Relaxed structures: P-3m1 Mg3Nb6O11(11-20) on P21/m ZrSe3(001)

1 cell of Mg3Nb6O11(11-20) on 4 of ZrSe3(001), with [0001] along [010]; the film is strained by +3.7% and +1.0% in the plane and −1.9% along its normal. The learned potential PET-MAD placed the film on the substrate, for up to three pairs of terminations. DFT then relaxed up to 6 Å on each side of the interface, with the rest of the substrate held and the rest of the film rigid, and the same atoms of each slab alone.

The interface (24 Mg, 48 Nb, 88 O, 72 Se and 24 Zr atoms), relaxed in r2SCAN+rVV10:
256
Lattice="7.522 0 0 0 10.8353 0 0 0 64" pbc="T T F"
Se 0.933 2.155 6.622
Se 4.694 2.155 6.622
Se 0.942 5.233 6.597
Se 4.703 5.233 6.597
Se 0.933 7.573 6.622
Se 4.694 7.573 6.622
Se 0.942 10.65 6.597
Se 4.703 10.65 6.597
Zr 2.818 0.978 8.242
Zr 6.579 0.978 8.242
Zr 2.818 6.396 8.242
Zr 6.579 6.396 8.242
Se 2.821 3.69 9.229
Se 6.582 3.69 9.229
Se 2.821 9.107 9.229
Se 6.582 9.107 9.229
Se 0.939 0.977 10.225
Se 4.7 0.977 10.225
Se 0.939 6.395 10.225
Se 4.7 6.395 10.225
Zr 0.94 3.688 11.211
Zr 4.701 3.688 11.211
Zr 0.94 9.106 11.211
Zr 4.701 9.106 11.211
Se 2.821 2.49 12.815
Se 6.582 2.49 12.815
Se 2.821 7.908 12.815
Se 6.582 7.908 12.815
Se 2.821 4.844 12.872
Se 6.582 4.844 12.872
Se 2.821 10.261 12.872
Se 6.582 10.261 12.872
Se 0.94 1.056 16.052
Se 4.701 1.056 16.052
Se 0.94 3.41 16.109
Se 4.701 3.41 16.109
Se 0.94 6.474 16.052
Se 4.701 6.474 16.052
Se 0.94 8.828 16.109
Se 4.701 8.828 16.109
Zr 2.821 2.211 17.714
Zr 6.582 2.211 17.714
Zr 2.821 7.629 17.714
Zr 6.582 7.629 17.714
Se 2.821 4.924 18.686
Se 6.582 4.924 18.686
Se 2.821 10.342 18.686
Se 6.582 10.342 18.686
Se 0.94 2.209 19.702
Se 4.701 2.209 19.702
Se 0.94 7.627 19.702
Se 4.701 7.627 19.702
Zr 0.94 4.922 20.675
Zr 4.701 4.922 20.675
Zr 0.94 10.34 20.675
Zr 4.701 10.34 20.675
Se 2.821 0.66 22.336
Se 6.582 0.66 22.336
Se 2.821 3.724 22.279
Se 6.582 3.724 22.279
Se 2.821 6.078 22.336
Se 6.582 6.078 22.336
Se 2.821 9.141 22.279
Se 6.582 9.141 22.279
Se 0.94 2.29 25.516
Se 4.701 2.29 25.516
Se 0.94 7.708 25.516
Se 4.701 7.708 25.516
Se 0.94 4.644 25.573
Se 4.701 4.644 25.573
Se 0.94 10.062 25.573
Se 4.701 10.062 25.573
Zr 2.821 3.445 27.178
Zr 6.582 3.445 27.178
Zr 2.821 8.863 27.178
Zr 6.582 8.863 27.178
Se 2.77 0.694 28.155
Se 6.525 0.709 28.158
Se 2.838 6.141 28.205
Se 6.593 6.159 28.187
Se 0.918 3.437 29.138
Se 4.701 3.446 29.128
Se 0.948 8.815 29.155
Se 4.683 8.836 29.198
Zr 0.863 0.618 30.115
Zr 4.622 0.669 30.163
Zr 0.95 6.101 30.194
Zr 4.739 6.104 30.204
Se 2.712 2.014 31.41
Se 6.453 2.044 31.529
Se 6.614 4.952 31.837
Se 2.853 7.298 31.848
Se 6.635 7.328 31.777
Se 2.855 4.889 31.913
Se 1.035 9.908 32.258
Se 5.088 10.074 32.431
Nb 4.347 1.829 33.359
Nb 7.023 0.535 33.619
O 0.598 2.214 33.892
O 3.086 0.481 33.98
O 5.521 3.135 34.328
O 3.199 2.97 34.962
Mg 2.734 4.889 34.985
Mg 1.522 8.842 35.056
Nb 4.521 10.546 35.126
Nb 7.245 3.293 35.184
O 0.788 4.898 35.195
O 5.785 6.794 35.16
O 0.687 10.636 35.201
Mg 1.982 1.397 35.268
O 3.42 8.83 35.286
Nb 4.692 2.369 36.23
Nb 6.848 0.485 36.483
O 3.395 5.977 36.525
Nb 4.68 7.649 36.523
O 0.753 7.697 36.524
O 3.428 0.691 36.552
O 0.687 2.246 36.577
O 5.908 4.159 36.6
Nb 6.973 6.064 36.55
O 5.774 9.549 36.562
O 3.544 3.229 37.883
O 5.818 1.497 37.958
O 0.804 5.178 38.018
Nb 4.695 5.181 37.992
Mg 2.073 6.838 37.954
O 3.336 8.481 38.036
Nb 6.967 8.466 37.994
O 0.642 10.392 37.993
Mg 2.654 10.369 38.018
Mg 1.532 3.309 38.051
O 3.385 6.02 39.381
Nb 6.985 6 39.365
O 0.753 7.65 39.382
Nb 4.68 7.668 39.368
O 3.386 0.607 39.533
Nb 6.984 0.585 39.549
O 0.756 2.233 39.534
O 5.833 4.127 39.459
O 5.83 9.548 39.453
Nb 4.676 2.255 39.553
Mg 2.071 1.421 40.938
O 3.369 3.099 40.938
Nb 6.972 3.052 40.937
O 0.664 4.968 40.939
Mg 2.648 4.997 40.937
O 5.834 6.836 40.936
Mg 1.493 8.679 40.937
O 3.479 8.711 40.937
O 0.774 10.582 40.935
Nb 4.69 10.621 40.935
O 3.385 0.602 42.339
Nb 6.985 0.583 42.323
O 0.753 2.232 42.34
Nb 4.68 2.251 42.326
O 5.83 4.13 42.411
O 5.833 9.545 42.417
O 3.386 6.024 42.491
Nb 6.984 6.002 42.507
O 0.756 7.651 42.492
Nb 4.676 7.673 42.511
O 5.834 1.418 43.894
Mg 1.493 3.261 43.895
O 3.479 3.293 43.895
O 0.774 5.164 43.893
Nb 4.69 5.204 43.893
Mg 2.071 6.838 43.896
O 3.369 8.517 43.896
Nb 6.972 8.47 43.895
O 0.664 10.386 43.897
Mg 2.648 10.415 43.895
O 3.385 6.02 45.297
Nb 6.985 6 45.281
O 0.753 7.65 45.297
Nb 4.68 7.668 45.283
O 3.386 0.607 45.449
O 0.756 2.233 45.45
O 5.833 4.127 45.374
O 5.83 9.548 45.368
Nb 6.984 0.585 45.465
Nb 4.676 2.255 45.469
Mg 2.071 1.421 46.854
O 3.369 3.099 46.854
Nb 6.972 3.052 46.853
O 0.664 4.968 46.855
Mg 2.648 4.997 46.853
O 5.834 6.836 46.852
Mg 1.493 8.679 46.852
O 3.479 8.711 46.853
O 0.774 10.582 46.851
Nb 4.69 10.621 46.85
Nb 6.985 0.583 48.239
Nb 4.68 2.251 48.242
O 3.385 0.602 48.255
O 0.753 2.232 48.255
O 5.83 4.13 48.327
O 5.833 9.545 48.332
O 3.386 6.024 48.407
Nb 6.984 6.002 48.423
O 0.756 7.651 48.407
Nb 4.676 7.673 48.426
O 5.834 1.418 49.81
Mg 1.493 3.261 49.81
O 3.479 3.293 49.811
O 0.774 5.164 49.809
Nb 4.69 5.204 49.808
Mg 2.071 6.838 49.812
O 3.369 8.517 49.812
Nb 6.972 8.47 49.811
O 0.664 10.386 49.813
Mg 2.648 10.415 49.811
O 3.385 6.02 51.213
Nb 6.985 6 51.197
O 0.753 7.65 51.213
Nb 4.68 7.668 51.199
O 5.833 4.127 51.29
O 5.83 9.548 51.284
O 3.386 0.607 51.365
Nb 6.984 0.585 51.381
O 0.756 2.233 51.365
Nb 4.676 2.255 51.385
Mg 2.073 1.406 52.739
Mg 2.663 4.978 52.706
O 0.793 10.58 52.739
O 3.34 3.085 52.763
Nb 6.96 3.052 52.759
O 0.675 4.956 52.806
O 5.854 6.851 52.774
Mg 1.451 8.662 52.764
O 3.459 8.714 52.809
Nb 4.705 10.619 52.751
O 3.385 0.624 54.176
Nb 6.974 0.561 54.239
O 0.774 2.195 54.154
O 5.828 4.109 54.247
Nb 4.72 2.259 54.252
O 3.405 6.026 54.267
O 0.747 7.615 54.326
Nb 4.71 7.679 54.341
O 5.835 9.541 54.273
Nb 6.958 5.991 54.361
Mg 1.653 3.399 55.356
Mg 2.561 10.208 55.386
O 5.862 1.425 55.579
O 3.523 3.409 55.635
O 0.681 10.236 55.562
O 0.737 5.048 55.737
Nb 4.576 5.194 55.707
Mg 2.053 6.844 55.679
O 3.349 8.477 55.732
Nb 6.962 8.547 55.834
O 3.325 6.046 57.023
Nb 7.077 6.039 57.004
O 0.724 7.567 57.075
Nb 4.616 7.61 57.074
O 5.831 9.104 57.356

The strained slab of P-3m1 Mg3Nb6O11(11-20) alone (24 Mg, 48 Nb and 88 O atoms), relaxed in r2SCAN+rVV10:
160
Lattice="7.522 0 0 0 10.8353 0 0 0 38.4" pbc="T T F"
O 5.539 3.596 7.269
Nb 6.857 0.477 7.534
O 0.446 2.016 7.498
Nb 4.413 2.044 7.546
O 3.054 0.441 7.593
O 3.082 2.916 8.845
Nb 6.682 2.987 8.773
Mg 1.798 1.302 8.9
O 3.251 8.661 8.924
O 0.484 10.364 8.867
Nb 4.258 10.418 8.902
O 0.374 4.673 9.023
O 5.613 6.756 8.995
Mg 2.254 4.641 9.207
Mg 1.376 8.669 9.214
Nb 6.69 0.426 10.226
Nb 4.444 2.144 10.234
O 3.139 0.47 10.317
O 0.496 2.03 10.269
O 5.531 3.972 10.318
Nb 6.685 5.843 10.342
O 5.544 9.419 10.35
O 3.104 5.894 10.399
O 0.491 7.487 10.421
Nb 4.443 7.518 10.363
O 5.549 1.254 11.797
Mg 1.179 3.114 11.819
O 3.197 3.145 11.761
O 0.526 5.023 11.846
Nb 4.423 5.062 11.818
Mg 1.792 6.686 11.837
Nb 6.686 8.338 11.826
O 3.056 8.373 11.821
O 0.38 10.256 11.772
Mg 2.38 10.255 11.879
O 3.106 5.882 13.213
Nb 6.705 5.862 13.196
O 0.473 7.512 13.213
Nb 4.401 7.53 13.199
O 5.553 3.989 13.29
O 5.55 9.41 13.284
Nb 6.705 0.447 13.38
O 3.106 0.468 13.365
O 0.476 2.095 13.365
Nb 4.397 2.117 13.384
Mg 1.791 1.282 14.769
Nb 6.692 2.914 14.768
O 3.09 2.961 14.77
O 0.384 4.83 14.771
Mg 2.368 4.859 14.769
O 5.554 6.698 14.767
Mg 1.213 8.54 14.768
O 3.199 8.573 14.768
O 0.495 10.444 14.767
Nb 4.41 10.483 14.766
Nb 6.705 0.444 16.154
O 3.106 0.464 16.171
O 0.473 2.094 16.171
Nb 4.401 2.112 16.157
O 5.55 3.992 16.242
O 5.553 9.407 16.248
O 3.106 5.886 16.323
Nb 6.705 5.864 16.338
O 0.476 7.513 16.323
Nb 4.397 7.535 16.342
O 5.554 1.28 17.725
Mg 1.213 3.123 17.726
O 3.199 3.155 17.726
O 0.495 5.026 17.724
Nb 4.41 5.066 17.724
Mg 1.791 6.7 17.727
Nb 6.692 8.331 17.727
O 3.09 8.379 17.728
O 0.384 10.248 17.729
Mg 2.368 10.277 17.727
O 3.106 5.882 19.129
Nb 6.705 5.862 19.112
O 0.473 7.512 19.129
Nb 4.401 7.53 19.115
O 5.553 3.989 19.206
O 5.55 9.41 19.2
Nb 6.705 0.447 19.296
O 3.106 0.468 19.281
O 0.476 2.095 19.281
Nb 4.397 2.117 19.3
Mg 1.791 1.282 20.685
Nb 6.692 2.914 20.684
O 3.09 2.961 20.686
O 0.384 4.83 20.687
Mg 2.368 4.859 20.685
O 5.554 6.698 20.683
Mg 1.213 8.54 20.684
O 3.199 8.573 20.684
O 0.495 10.444 20.682
Nb 4.41 10.483 20.682
Nb 6.705 0.444 22.07
O 3.106 0.464 22.087
O 0.473 2.094 22.087
Nb 4.401 2.112 22.073
O 5.55 3.992 22.158
O 3.106 5.886 22.239
O 0.476 7.513 22.239
O 5.553 9.407 22.164
Nb 6.705 5.864 22.254
Nb 4.397 7.535 22.258
O 5.554 1.28 23.641
Mg 1.213 3.123 23.642
O 3.199 3.155 23.642
O 0.495 5.026 23.64
Nb 4.41 5.066 23.64
Mg 1.791 6.7 23.643
Nb 6.692 8.331 23.642
O 3.09 8.379 23.644
O 0.384 10.248 23.645
Mg 2.368 10.277 23.643
O 3.106 5.882 25.045
Nb 6.705 5.862 25.028
O 0.473 7.512 25.045
Nb 4.401 7.53 25.031
O 5.553 3.989 25.122
O 5.55 9.41 25.116
Nb 6.705 0.447 25.212
O 3.106 0.468 25.197
O 0.476 2.095 25.197
Nb 4.397 2.117 25.216
Mg 2.383 4.84 26.538
Mg 1.793 1.268 26.571
O 3.061 2.947 26.595
Nb 6.68 2.914 26.591
O 0.395 4.818 26.638
O 5.574 6.713 26.605
Mg 1.171 8.524 26.595
O 3.179 8.576 26.64
O 0.514 10.442 26.571
Nb 4.426 10.481 26.583
O 3.105 0.486 28.008
O 0.495 2.057 27.986
Nb 6.694 0.423 28.071
Nb 4.44 2.121 28.083
O 5.549 3.971 28.079
O 3.125 5.888 28.099
O 5.556 9.403 28.104
Nb 6.679 5.852 28.193
O 0.467 7.476 28.158
Nb 4.431 7.541 28.173
Mg 1.373 3.261 29.188
Mg 2.281 10.07 29.217
O 5.583 1.287 29.411
O 0.401 10.098 29.394
O 3.243 3.271 29.466
Nb 4.296 5.055 29.538
Mg 1.774 6.706 29.511
O 0.458 4.91 29.569
O 3.07 8.339 29.563
Nb 6.682 8.409 29.665
Nb 6.798 5.901 30.836
O 3.046 5.908 30.855
O 0.444 7.429 30.906
Nb 4.336 7.472 30.906
O 5.551 8.966 31.188

The interface (24 Mg, 48 Nb, 88 O, 72 Se and 24 Zr atoms), relaxed in r2SCAN+rVV10:
256
Lattice="7.522 0 0 0 10.8353 0 0 0 64" pbc="T T F"
Se 0.933 2.155 6.648
Se 4.694 2.155 6.648
Se 0.942 5.233 6.623
Se 4.703 5.233 6.623
Se 0.933 7.573 6.648
Se 4.694 7.573 6.648
Se 0.942 10.65 6.623
Se 4.703 10.65 6.623
Zr 2.818 0.978 8.269
Zr 6.579 0.978 8.269
Zr 2.818 6.396 8.269
Zr 6.579 6.396 8.269
Se 2.821 3.69 9.256
Se 6.582 3.69 9.256
Se 2.821 9.107 9.256
Se 6.582 9.107 9.256
Se 0.939 0.977 10.251
Se 4.7 0.977 10.251
Se 0.939 6.395 10.251
Se 4.7 6.395 10.251
Zr 0.94 3.688 11.237
Zr 4.701 3.688 11.237
Zr 0.94 9.106 11.237
Zr 4.701 9.106 11.237
Se 2.821 2.49 12.842
Se 6.582 2.49 12.842
Se 2.821 7.908 12.842
Se 6.582 7.908 12.842
Se 2.821 4.844 12.899
Se 6.582 4.844 12.899
Se 2.821 10.261 12.899
Se 6.582 10.261 12.899
Se 0.94 1.056 16.078
Se 4.701 1.056 16.078
Se 0.94 3.41 16.136
Se 4.701 3.41 16.136
Se 0.94 6.474 16.078
Se 4.701 6.474 16.078
Se 0.94 8.828 16.136
Se 4.701 8.828 16.136
Zr 2.821 2.211 17.74
Zr 6.582 2.211 17.74
Zr 2.821 7.629 17.74
Zr 6.582 7.629 17.74
Se 2.821 4.924 18.712
Se 6.582 4.924 18.712
Se 2.821 10.342 18.712
Se 6.582 10.342 18.712
Se 0.94 2.209 19.729
Se 4.701 2.209 19.729
Se 0.94 7.627 19.729
Se 4.701 7.627 19.729
Zr 0.94 4.922 20.701
Zr 4.701 4.922 20.701
Zr 0.94 10.34 20.701
Zr 4.701 10.34 20.701
Se 2.821 3.724 22.306
Se 6.582 3.724 22.306
Se 2.821 9.141 22.306
Se 6.582 9.141 22.306
Se 2.821 0.66 22.363
Se 6.582 0.66 22.363
Se 2.821 6.078 22.363
Se 6.582 6.078 22.363
Se 0.94 2.29 25.542
Se 4.701 2.29 25.542
Se 0.94 7.708 25.542
Se 4.701 7.708 25.542
Se 0.94 4.644 25.6
Se 4.701 4.644 25.6
Se 0.94 10.062 25.6
Se 4.701 10.062 25.6
Zr 2.821 3.445 27.204
Zr 6.582 3.445 27.204
Zr 2.821 8.863 27.204
Zr 6.582 8.863 27.204
Se 6.587 0.715 28.099
Se 2.819 0.742 28.203
Se 6.607 6.142 28.245
Se 2.816 6.183 28.227
Se 0.962 3.44 29.18
Se 4.651 3.424 29.171
Se 0.959 8.89 29.208
Se 4.715 8.874 29.193
Zr 4.792 0.682 30.091
Zr 0.868 0.756 30.129
Zr 4.72 6.134 30.238
Zr 0.963 6.198 30.296
Se 6.517 2.284 31.362
Se 2.735 4.779 31.639
Se 3.031 7.582 31.708
Se 6.669 10.232 31.736
Se 6.525 4.982 31.869
Se 6.617 7.423 31.9
Se 2.765 0.31 31.982
Nb 6.155 1.206 33.69
Se 4.229 2.97 33.759
Nb 3.4 8.843 33.758
O 7.428 3.012 33.93
O 4.866 10.417 34.001
O 1.688 8.092 34.206
Nb 6.248 4.093 34.962
Mg 1.564 6.234 35.047
O 4.644 7.926 35.056
Mg 0.649 9.596 35.094
O 7.379 0.672 35.196
Nb 3.821 0.861 35.158
O 7.154 5.831 35.239
Mg 1.169 2.628 35.291
O 2.575 10.06 35.298
O 2.263 4.345 35.38
Nb 3.687 3.523 36.365
Nb 6.027 1.645 36.532
O 2.472 1.756 36.477
O 4.848 5.252 36.546
O 7.273 3.299 36.564
Nb 5.95 7.079 36.576
O 7.276 8.71 36.617
O 2.41 7.13 36.714
Nb 3.691 8.793 36.711
O 4.816 10.698 36.691
Mg 1.707 0.673 38.036
O 4.866 2.576 38.011
Mg 0.543 4.398 38.042
Nb 3.725 6.281 38.049
O 7.298 6.271 38.036
O 7.23 0.637 38.063
O 2.581 4.332 38.059
Mg 1.086 7.907 38.06
O 2.38 9.601 38.111
Nb 6.018 9.558 38.053
Nb 6.023 7.088 39.438
Nb 3.718 8.756 39.441
O 4.871 5.215 39.532
O 2.424 7.108 39.454
O 7.313 8.737 39.455
O 4.868 10.636 39.526
O 2.424 1.694 39.606
Nb 6.022 1.672 39.622
Nb 3.714 3.343 39.626
O 7.316 3.321 39.607
O 7.334 0.834 41.008
Nb 3.728 0.874 41.008
Mg 1.109 2.508 41.011
Nb 6.01 4.139 41.01
O 2.407 4.187 41.011
Mg 1.686 6.085 41.01
O 7.224 6.056 41.012
O 4.872 7.923 41.009
Mg 0.531 9.766 41.01
O 2.517 9.799 41.01
O 2.424 1.69 42.412
Nb 6.023 1.67 42.396
Nb 3.718 3.338 42.399
O 7.313 3.32 42.413
O 4.868 5.218 42.484
O 4.871 10.632 42.49
O 2.424 7.112 42.564
Nb 6.022 7.09 42.58
O 7.316 8.739 42.565
Nb 3.714 8.76 42.584
O 7.224 0.638 43.97
Mg 1.686 0.667 43.968
O 4.872 2.506 43.967
Mg 0.531 4.348 43.968
O 2.517 4.381 43.968
Nb 3.728 6.291 43.966
O 7.334 6.252 43.966
Mg 1.109 7.926 43.969
O 2.407 9.604 43.969
Nb 6.01 9.557 43.968
O 4.871 5.215 45.447
O 2.424 7.108 45.37
Nb 6.023 7.088 45.354
O 7.313 8.737 45.37
Nb 3.718 8.756 45.356
O 4.868 10.636 45.441
O 2.424 1.694 45.522
Nb 6.022 1.672 45.538
Nb 3.714 3.343 45.542
O 7.316 3.321 45.523
O 7.334 0.834 46.924
Nb 3.728 0.874 46.923
Mg 1.109 2.508 46.927
Nb 6.01 4.139 46.926
O 2.407 4.187 46.927
Mg 1.686 6.085 46.926
O 7.224 6.056 46.928
O 4.872 7.923 46.925
Mg 0.531 9.766 46.925
O 2.517 9.799 46.926
O 2.424 1.69 48.328
Nb 6.023 1.67 48.312
Nb 3.718 3.338 48.314
O 7.313 3.32 48.328
O 4.868 5.218 48.399
O 4.871 10.632 48.405
O 2.424 7.112 48.48
Nb 6.022 7.09 48.496
O 7.316 8.739 48.48
Nb 3.714 8.76 48.499
O 7.224 0.638 49.886
Mg 1.686 0.667 49.884
O 4.872 2.506 49.883
Mg 0.531 4.348 49.883
O 2.517 4.381 49.884
Nb 3.728 6.291 49.881
O 7.334 6.252 49.882
Mg 1.109 7.926 49.885
O 2.407 9.604 49.885
Nb 6.01 9.557 49.884
O 2.424 7.108 51.286
Nb 6.023 7.088 51.27
O 7.313 8.737 51.286
Nb 3.718 8.756 51.272
O 2.424 1.694 51.438
O 7.316 3.321 51.438
O 4.871 5.215 51.363
O 4.868 10.636 51.357
Nb 6.022 1.672 51.454
Nb 3.714 3.343 51.457
O 7.335 0.837 52.841
Mg 1.102 2.483 52.845
Nb 6.009 4.128 52.778
Mg 1.698 6.132 52.828
Mg 0.609 9.82 52.786
Nb 3.735 0.869 52.857
O 2.394 4.215 52.86
O 7.258 6.024 52.898
O 4.796 7.975 52.858
O 2.594 9.756 52.91
O 7.293 3.325 54.229
O 4.895 5.242 54.175
O 2.425 1.721 54.276
Nb 6.021 1.671 54.288
Nb 3.651 3.372 54.265
Nb 5.971 7.136 54.33
O 7.322 8.767 54.301
O 4.779 10.693 54.439
O 2.283 7.108 54.564
Nb 3.674 8.84 54.669
Mg 0.352 4.602 55.517
Nb 3.687 6.013 55.525
Nb 6.191 9.696 55.606
O 7.284 0.613 55.701
O 4.993 2.64 55.815
Mg 1.013 8.072 55.83
O 2.315 9.596 55.841
O 2.206 4.461 55.934
O 7.238 6.37 55.928
Mg 1.746 0.714 55.977
Nb 3.666 3.476 56.942
Nb 5.618 7.209 56.913
O 6.967 8.756 57.123
O 2.603 2.014 57.288
O 4.517 5.408 57.317

The strained slab of P-3m1 Mg3Nb6O11(11-20) alone (24 Mg, 48 Nb and 88 O atoms), relaxed in r2SCAN+rVV10:
160
Lattice="7.522 0 0 0 10.8353 0 0 0 38.4" pbc="T T F"
O 6.88 3.223 7.528
O 4.69 10.618 7.455
Nb 5.591 1.609 7.728
O 2.196 7.553 7.663
Nb 3.399 8.929 7.659
O 2.067 10.392 7.87
O 7.163 0.814 8.782
Mg 0.972 2.54 8.811
Mg 1.622 6.031 8.826
O 4.8 7.974 8.818
O 2.227 4.108 8.883
Mg 0.482 9.879 8.902
Nb 6.099 4.155 9.026
O 7.157 5.899 8.978
Nb 3.606 0.508 9.1
Nb 3.634 3.293 9.995
O 2.237 1.587 10.119
Nb 5.92 1.599 10.311
O 7.259 3.217 10.341
O 4.773 5.199 10.26
Nb 5.981 7.048 10.342
O 7.295 8.706 10.343
O 2.411 7.025 10.447
Nb 3.723 8.663 10.428
O 4.826 10.576 10.469
O 7.192 0.548 11.807
Mg 1.646 0.607 11.834
O 4.755 2.466 11.798
Mg 0.559 4.31 11.827
O 2.555 4.259 11.757
Nb 3.703 6.192 11.805
O 7.291 6.199 11.789
Mg 1.085 7.847 11.792
O 2.362 9.535 11.818
Nb 6.007 9.487 11.841
O 2.394 7.035 13.212
Nb 5.993 7.015 13.195
Nb 3.688 8.683 13.198
O 7.283 8.664 13.212
O 4.841 5.142 13.289
O 4.838 10.563 13.283
O 2.394 1.621 13.364
Nb 5.992 1.599 13.379
O 7.286 3.248 13.364
Nb 3.684 3.27 13.383
Nb 3.698 0.801 14.765
O 7.304 0.761 14.765
Mg 1.079 2.435 14.768
O 2.377 4.114 14.769
Nb 5.98 4.067 14.767
Mg 1.656 6.012 14.768
O 7.194 5.983 14.77
O 4.842 7.851 14.766
Mg 0.501 9.693 14.767
O 2.487 9.726 14.767
O 2.394 1.617 16.17
Nb 5.993 1.597 16.153
O 7.283 3.247 16.17
Nb 3.688 3.265 16.156
O 4.838 5.145 16.241
O 4.841 10.56 16.247
O 2.394 7.039 16.322
Nb 5.992 7.017 16.337
Nb 3.684 8.688 16.341
O 7.286 8.666 16.322
Mg 1.656 0.594 17.726
O 7.194 0.565 17.727
O 4.842 2.433 17.724
Mg 0.501 4.276 17.725
O 2.487 4.308 17.725
Nb 3.698 6.218 17.723
O 7.304 6.179 17.723
Mg 1.079 7.853 17.726
O 2.377 9.531 17.727
Nb 5.98 9.484 17.725
O 2.394 7.035 19.128
Nb 5.993 7.015 19.111
Nb 3.688 8.683 19.114
O 7.283 8.664 19.128
O 4.841 5.142 19.205
O 4.838 10.563 19.199
O 2.394 1.621 19.279
Nb 5.992 1.599 19.295
O 7.286 3.248 19.28
Nb 3.684 3.27 19.299
Nb 3.698 0.801 20.681
O 7.304 0.761 20.681
Mg 1.079 2.435 20.684
O 2.377 4.114 20.685
Nb 5.98 4.067 20.683
Mg 1.656 6.012 20.683
O 7.194 5.983 20.685
O 4.842 7.851 20.682
Mg 0.501 9.693 20.683
O 2.487 9.726 20.683
O 2.394 1.617 22.085
Nb 5.993 1.597 22.069
O 7.283 3.247 22.086
Nb 3.688 3.265 22.072
O 4.838 5.145 22.157
O 2.394 7.039 22.237
O 7.286 8.666 22.238
O 4.841 10.56 22.163
Nb 5.992 7.017 22.253
Nb 3.684 8.688 22.257
Mg 1.656 0.594 23.641
O 7.194 0.565 23.643
O 4.842 2.433 23.64
Mg 0.501 4.276 23.641
O 2.487 4.308 23.641
Nb 3.698 6.218 23.639
O 7.304 6.179 23.639
Mg 1.079 7.853 23.642
O 2.377 9.531 23.643
Nb 5.98 9.484 23.641
O 2.394 7.035 25.043
Nb 5.993 7.015 25.027
Nb 3.688 8.683 25.03
O 7.283 8.664 25.044
O 4.841 5.142 25.121
O 4.838 10.563 25.115
O 2.394 1.621 25.195
Nb 5.992 1.599 25.211
O 7.286 3.248 25.196
Nb 3.684 3.27 25.215
Nb 5.979 4.056 26.535
Mg 0.58 9.748 26.543
Nb 3.705 0.796 26.614
O 7.305 0.764 26.599
Mg 1.072 2.41 26.602
O 2.364 4.142 26.618
Mg 1.668 6.059 26.585
O 4.766 7.902 26.615
O 7.228 5.951 26.655
O 2.564 9.683 26.667
O 4.865 5.17 27.933
O 2.395 1.648 28.033
Nb 5.991 1.598 28.045
Nb 3.621 3.299 28.022
O 7.263 3.252 27.986
Nb 5.942 7.064 28.087
O 7.292 8.694 28.058
O 4.749 10.62 28.197
O 2.253 7.036 28.321
Nb 3.644 8.767 28.427
Mg 0.322 4.529 29.275
Nb 3.657 5.94 29.282
Nb 6.162 9.623 29.363
O 7.254 0.54 29.458
O 4.963 2.567 29.572
Mg 0.983 7.999 29.587
O 2.285 9.523 29.598
Mg 1.716 0.641 29.734
O 2.176 4.388 29.691
O 7.208 6.297 29.685
Nb 3.636 3.403 30.699
Nb 5.588 7.136 30.671
O 6.937 8.683 30.88
O 2.573 1.941 31.045
O 4.487 5.335 31.074
